Relaxed surfaces of CaCu2Si2 (I4/mmm)

Miller indices refer to the conventional cell with roughly a = 4.0 Å, c = 9.9 Å. A slab's termination, or an adsorbate's site, needn't be the most stable one. Unless it was free, the lattice is the bulk crystal's, which may come from another functional.

A (103) slab (6 Ca, 12 Cu and 12 Si atoms), relaxed in PBEsol:
30
Lattice="4.0049 0 0 -2.0024 7.7556 0 0 0 28.9514" pbc="T T F"
Cu 2.002 1.583 7.85
Si 0 7.034 8.043
Ca 2.002 4.812 8.201
Si 0 2.568 8.308
Cu 0 0.214 8.67
Cu 0 6.12 10.215
Si 0 3.802 10.314
Ca 2.002 1.571 10.705
Si 2.002 7.029 10.965
Cu 2.002 4.658 11.311
Cu 0 3.123 12.572
Si 0 0.774 12.832
Ca 0 6.205 13.24
Si 2.002 3.91 13.559
Cu 2.002 1.539 13.867
Cu 0 0.014 15.084
Si 2.002 5.397 15.392
Ca 0 3.103 15.711
Si 2.002 0.778 16.12
Cu 0 6.185 16.379
Cu 2.002 4.65 17.641
Si 2.002 2.278 17.986
Ca 2.002 7.737 18.246
Si 0 5.506 18.637
Cu 0 3.188 18.736
Cu 2.002 1.339 20.281
Si 0 6.74 20.643
Ca 2.002 4.495 20.751
Si 0 2.274 20.908
Cu 2.002 7.724 21.101

A (112) slab (6 Ca, 12 Cu and 12 Si atoms), relaxed in PBEsol:
30
Lattice="5.664 0 0 0 5.6637 0 0 0 28.4635" pbc="T T F"
Si 3.205 0 7.432
Ca 4.232 2.832 8.045
Cu 1.472 1.264 8.3
Cu 1.472 4.399 8.3
Si 5.173 0 8.63
Si 1.818 2.832 9.956
Cu 0.015 1.396 10.517
Cu 0.015 4.267 10.517
Ca 2.893 0 10.632
Si 3.89 2.832 11.12
Si 0.382 0 12.399
Cu 4.241 1.424 13.013
Ca 1.42 2.832 12.994
Cu 4.241 4.239 13.013
Si 2.424 0 13.596
Si 4.656 2.832 14.867
Ca 5.661 0 15.47
Cu 2.84 1.408 15.45
Cu 2.84 4.256 15.45
Si 1.035 2.832 16.064
Si 3.191 0 17.344
Ca 4.187 2.832 17.831
Cu 1.402 1.435 17.947
Cu 1.402 4.228 17.947
Si 5.263 0 18.508
Si 1.908 2.832 19.833
Cu 5.609 1.567 20.164
Cu 5.609 4.096 20.164
Ca 2.849 0 20.418
Si 3.876 2.832 21.032

A (101) slab (8 Ca, 16 Cu and 16 Si atoms), relaxed in PBEsol:
40
Lattice="5.664 0 0 -2.8323 7.4924 0 0 0 29.8512" pbc="T T F"
Ca -2.735 7.476 7.698
Cu 2.926 1.071 8.728
Si 0.334 6.277 8.714
Si 4.696 2.55 8.827
Cu -1.403 4.799 8.758
Si 1.012 1.803 9.837
Si 2.311 5.508 9.783
Cu 2.851 3.232 10.223
Cu -1.454 6.95 10.272
Ca 4.256 0.531 11.263
Ca 0.011 4.282 11.25
Cu 2.814 5.348 12.11
Cu 1.412 1.616 12.178
Si 3.222 3.07 12.608
Si -1.043 6.809 12.621
Si -0.409 2.294 13.522
Si 1.015 6.041 13.504
Cu 5.652 0.007 14.026
Cu 1.413 3.746 14.003
Ca 2.833 1.063 14.93
Ca -1.417 4.823 14.921
Cu 0.003 2.14 15.848
Cu 1.428 5.88 15.826
Si 1.826 3.593 16.33
Si -2.43 7.338 16.347
Si 3.859 2.816 17.243
Si -0.373 6.57 17.23
Cu 4.267 0.539 17.741
Cu 0.004 4.271 17.674
Ca 1.405 1.605 18.601
Ca 2.825 5.356 18.589
Cu 4.229 2.655 19.628
Cu 0.038 6.429 19.58
Si 0.404 4.084 20.015
Si 4.77 0.379 20.068
Si 2.384 3.337 21.024
Cu 2.819 1.087 21.093
Cu -1.509 4.816 21.124
Si -1.75 7.102 21.138
Ca 1.319 5.903 22.153

A (102) slab (14 Ca, 28 Cu and 28 Si atoms), relaxed in PBEsol:
70
Lattice="8.0097 0 0 0 12.6649 0 0 0 25.8778" pbc="T T F"
Ca -0.001 0.192 7.736
Cu 4.006 9.558 7.848
Cu 0.001 9.626 7.863
Si 2.035 10.665 8.146
Si 5.976 10.666 8.147
Si 4.005 7.3 8.436
Si 0.002 7.356 8.467
Cu 2.012 8.388 8.88
Cu 6 8.388 8.872
Ca 2.006 5.158 9.086
Ca 6.006 5.158 9.085
Cu 2.027 1.879 9.365
Cu 5.988 1.875 9.38
Si 0.002 2.9 9.647
Si 4.008 2.954 9.731
Si 2.036 12.286 9.827
Si 5.977 12.279 9.838
Cu 0 0.651 10.638
Cu 4.007 0.693 10.602
Ca 4.004 10.142 10.627
Ca 0.001 10.152 10.653
Cu 0.003 6.875 10.781
Cu 4.002 6.896 10.759
Si 0.003 4.613 11.311
Si 1.998 7.946 11.324
Si 6.012 7.944 11.319
Si 4.003 4.651 11.358
Ca 2.002 2.516 12.182
Ca 6.008 2.528 12.193
Cu 1.99 5.673 12.179
Cu 6.022 5.668 12.151
Cu 5.996 12.04 12.189
Cu 2.017 12.053 12.172
Si 2.003 9.788 12.873
Si 6.004 9.766 12.87
Si -0.001 0.345 13.004
Si 4.008 0.367 13.008
Cu 0.013 4.46 13.699
Cu 3.991 4.464 13.727
Ca 0 7.616 13.696
Ca 4.004 7.605 13.685
Cu 7.995 10.744 13.706
Cu 4.016 10.757 13.689
Si 6.009 5.481 14.519
Si 0.004 2.187 14.554
Si 4 2.189 14.559
Si 1.999 5.52 14.567
Cu 6.01 3.237 15.119
Cu 1.999 3.257 15.097
Cu 2.002 9.482 15.239
Ca 2.001 12.646 15.224
Cu 6.005 9.44 15.276
Ca 6.008 12.656 15.251
Si 4.036 10.518 16.039
Si 6.004 7.178 16.147
Si 7.976 10.511 16.05
Si 2.001 7.232 16.231
Cu 4.024 8.258 16.497
Cu 7.985 8.254 16.513
Ca 4.006 4.974 16.793
Ca 8.006 4.975 16.792
Cu 4.012 1.745 17.005
Cu 8 1.745 16.998
Si 2 2.777 17.41
Si 6.007 2.832 17.442
Si 4.036 12.131 17.731
Si 7.977 12.133 17.731
Cu 2.002 0.506 18.015
Cu 6.006 0.575 18.03
Ca 2.003 9.941 18.142

A (213) slab (14 Ca, 28 Cu and 28 Si atoms), relaxed in PBEsol:
70
Lattice="8.9551 0 0 -1.791 11.1855 0 0 0 26.016" pbc="T T F"
Si 2.699 1.435 7.637
Ca -1.679 11.053 7.647
Si 1.817 7.058 7.75
Cu 1.008 2.924 8.166
Cu 0.178 8.586 8.223
Cu 3.378 3.331 8.817
Si 1.737 5.051 8.823
Cu 2.571 8.951 8.855
Si 0.943 10.677 8.89
Ca 5.353 0.853 9.075
Si 7.994 2.272 9.136
Ca 4.479 6.426 9.063
Si 7.131 7.961 9.121
Cu 5.409 9.418 9.628
Cu 6.382 3.823 9.69
Cu -0.059 4.268 10.172
Si 7.187 5.918 10.315
Cu -0.887 9.877 10.283
Si 8.052 0.265 10.405
Ca 1.766 1.665 10.728
Si 4.483 3.198 10.834
Ca 0.892 7.253 10.759
Si 3.599 8.757 10.902
Cu 2.688 4.721 11.003
Cu 1.815 10.309 11.065
Cu 5.439 5.169 11.771
Cu 4.492 10.751 11.833
Si 4.481 1.113 11.987
Si 3.607 6.659 12.02
Ca 7.174 2.551 12.238
Ca 6.29 8.139 12.259
Si 0.883 4.072 12.391
Cu 8.019 5.593 12.547
Si 0.013 9.633 12.467
Cu 7.142 11.16 12.602
Cu 2.708 0.455 13.414
Si 0.883 1.982 13.549
Cu 1.832 6.023 13.469
Si 0.013 7.543 13.625
Ca 3.56 3.476 13.757
Ca 2.676 9.064 13.778
Si 6.244 4.956 13.996
Si 5.37 10.503 14.029
Cu 5.358 0.864 14.183
Cu 4.412 6.447 14.245
Cu 8.036 1.306 14.951
Cu 7.163 6.894 15.013
Si 6.251 2.858 15.114
Si 5.368 8.417 15.182
Ca 0.004 4.362 15.256
Ca -0.871 9.95 15.288
Si 3.589 0.164 15.611
Cu 1.783 1.738 15.733
Si 2.663 5.697 15.701
Cu 0.954 7.348 15.844
Cu 3.469 7.792 16.326
Cu 4.441 2.197 16.388
Si 2.719 3.654 16.895
Si 1.857 9.344 16.88
Ca 4.497 10.762 16.941
Ca 5.372 5.189 16.953
Si -0.048 0.938 17.126
Cu 7.28 2.664 17.161
Si -0.842 6.564 17.193
Cu 6.473 8.284 17.199
Cu 0.717 3.029 17.793
Cu -0.113 8.691 17.85
Si 8.034 4.557 18.266
Ca 2.574 0.562 18.369
Si 7.152 10.18 18.379
